Relaxed structures: Fm-3m NaBr(110) on R-3m RbDyS2(10-14)

3 cells of NaBr(110) on 2 of RbDyS2(10-14), with [1-10] along [1-210]; the film is strained by +1.0% and −3.0% in the plane and +1.4% along its normal. The learned potential PET-MAD placed the film on the substrate, for up to three pairs of terminations. DFT then relaxed up to 6 Å on each side of the interface, with the rest of the substrate held and the rest of the film rigid, and the same atoms of each slab alone.

The interface (27 Br, 14 Dy, 27 Na, 14 Rb and 28 S atoms), relaxed in r2SCAN+rVV10:
110
Lattice="4.0413 0 0 0 17.852 0 0 0 51.84" pbc="T T F"
Rb 0.006 6.785 6.809
Rb 0.006 15.711 6.809
S 2.022 0.534 6.852
S 2.022 9.46 6.852
Dy 4.041 2.259 7.288
S 2.022 4.17 7.277
Dy 4.041 11.185 7.288
S 2.022 13.095 7.277
S 0 2.357 9.928
S 0 11.283 9.928
Dy 2.02 4.267 10.036
Rb 2.023 8.653 10.029
Dy 2.02 13.193 10.036
Rb 2.023 17.579 10.029
S 0 6.104 10.25
S 0 15.03 10.25
S 2.021 4.206 12.818
S 2.021 13.132 12.818
Rb 0 1.607 13.043
Dy 0 6.07 13.043
Rb 0 10.533 13.043
Dy 0 14.996 13.043
S 2.021 7.934 13.269
S 2.021 16.86 13.269
S 0 6.036 15.802
S 0 14.962 15.802
Rb 2.021 3.437 16.027
Dy 2.021 7.9 16.027
Rb 2.021 12.363 16.027
Dy 2.021 16.826 16.027
S 0 0.838 16.252
S 0 9.764 16.252
S 2.021 7.865 18.785
S 2.021 16.791 18.785
Dy 0 0.804 19.01
Rb 0 5.267 19.01
Dy 0 9.73 19.01
Rb 0 14.193 19.01
S 2.021 2.668 19.236
S 2.021 11.594 19.236
S 4.036 0.77 21.795
S 4.034 9.693 21.759
Dy 2.015 2.621 22.014
Rb 2.014 7.167 21.996
Dy 2.011 11.54 21.968
Rb 2.013 16.003 22.088
S 4.035 4.498 22.191
S 4.029 13.442 22.206
S 1.998 11.481 24.628
S 2.01 2.69 24.822
Dy 4.033 4.615 24.869
Dy 4.022 13.282 24.914
Rb 0.02 17.781 25.009
S 2.011 6.432 25.14
Rb 0.009 9.145 25.317
S 1.995 15.075 25.459
Na 1.887 2.291 27.691
Na 2.54 6.876 27.74
Br 3.84 12.146 27.712
Br 3.969 4.466 27.851
Na 3.537 15.072 27.921
Br 3.728 0.124 28.225
Br 0.662 8.091 29.438
Na 1.75 11.831 29.745
Br 1.587 14.72 30.122
Na 1.639 17.6 30.316
Na 1.356 5.321 30.352
Br 1.645 2.583 30.515
Br 3.617 11.47 32.068
Na 3.603 8.573 32.219
Na 3.598 14.511 32.246
Br 3.462 5.665 32.335
Na 3.625 2.532 32.42
Br 3.616 17.437 32.397
Br 1.562 2.596 34.42
Na 1.562 5.571 34.42
Br 1.562 8.546 34.42
Na 1.562 11.522 34.42
Br 1.562 14.497 34.42
Na 1.562 17.473 34.42
Na 3.583 2.596 36.531
Br 3.583 5.571 36.531
Na 3.583 8.546 36.531
Br 3.583 11.522 36.531
Na 3.583 14.497 36.531
Br 3.583 17.473 36.531
Br 1.562 2.596 38.641
Na 1.562 5.571 38.641
Br 1.562 8.546 38.641
Na 1.562 11.522 38.641
Br 1.562 14.497 38.641
Na 1.562 17.473 38.641
Na 3.58 2.595 40.719
Na 3.58 8.545 40.719
Na 3.58 14.496 40.719
Br 3.584 5.569 40.77
Br 3.584 11.52 40.77
Br 3.584 17.471 40.77
Br 1.56 2.594 42.829
Br 1.56 8.544 42.829
Br 1.56 14.495 42.829
Na 1.57 5.572 42.95
Na 1.57 11.523 42.95
Na 1.57 17.473 42.95
Na 3.578 2.596 44.802
Na 3.578 8.547 44.802
Na 3.578 14.498 44.802
Br 3.59 5.569 45.019
Br 3.59 11.519 45.019
Br 3.59 17.47 45.019

The strained slab of Fm-3m NaBr(110) alone (27 Br and 27 Na atoms), relaxed in r2SCAN+rVV10:
54
Lattice="4.0413 0 0 0 17.852 0 0 0 30.24" pbc="T T F"
Br 3.589 5.592 6.632
Br 3.59 11.543 6.633
Br 3.595 17.493 6.634
Na 3.582 2.617 6.844
Na 3.582 8.565 6.842
Na 3.583 14.518 6.843
Na 1.569 5.596 8.693
Na 1.569 11.546 8.696
Na 1.571 17.496 8.695
Br 1.564 2.617 8.82
Br 1.564 8.569 8.819
Br 1.564 14.518 8.822
Na 3.586 2.621 10.93
Br 3.588 5.594 10.882
Na 3.585 8.572 10.928
Br 3.588 11.543 10.884
Na 3.585 14.523 10.932
Br 3.588 17.496 10.883
Br 1.566 2.62 13.008
Na 1.566 5.595 13.008
Br 1.566 8.57 13.008
Na 1.566 11.546 13.008
Br 1.566 14.521 13.008
Na 1.566 17.496 13.008
Na 3.587 2.62 15.119
Br 3.587 5.595 15.119
Na 3.587 8.57 15.119
Br 3.587 11.546 15.119
Na 3.587 14.521 15.119
Br 3.587 17.496 15.119
Br 1.566 2.62 17.23
Na 1.566 5.595 17.23
Br 1.566 8.57 17.23
Na 1.566 11.546 17.23
Br 1.566 14.521 17.23
Na 1.566 17.496 17.23
Na 3.584 2.619 19.307
Na 3.584 8.569 19.307
Na 3.584 14.52 19.307
Br 3.588 5.593 19.359
Br 3.588 11.544 19.359
Br 3.588 17.494 19.359
Br 1.564 2.618 21.417
Br 1.564 8.568 21.417
Br 1.564 14.519 21.417
Na 1.574 5.596 21.538
Na 1.574 11.547 21.538
Na 1.574 17.497 21.538
Na 3.581 2.62 23.39
Na 3.581 8.571 23.39
Na 3.581 14.521 23.39
Br 3.594 5.593 23.608
Br 3.594 11.543 23.608
Br 3.594 17.494 23.608
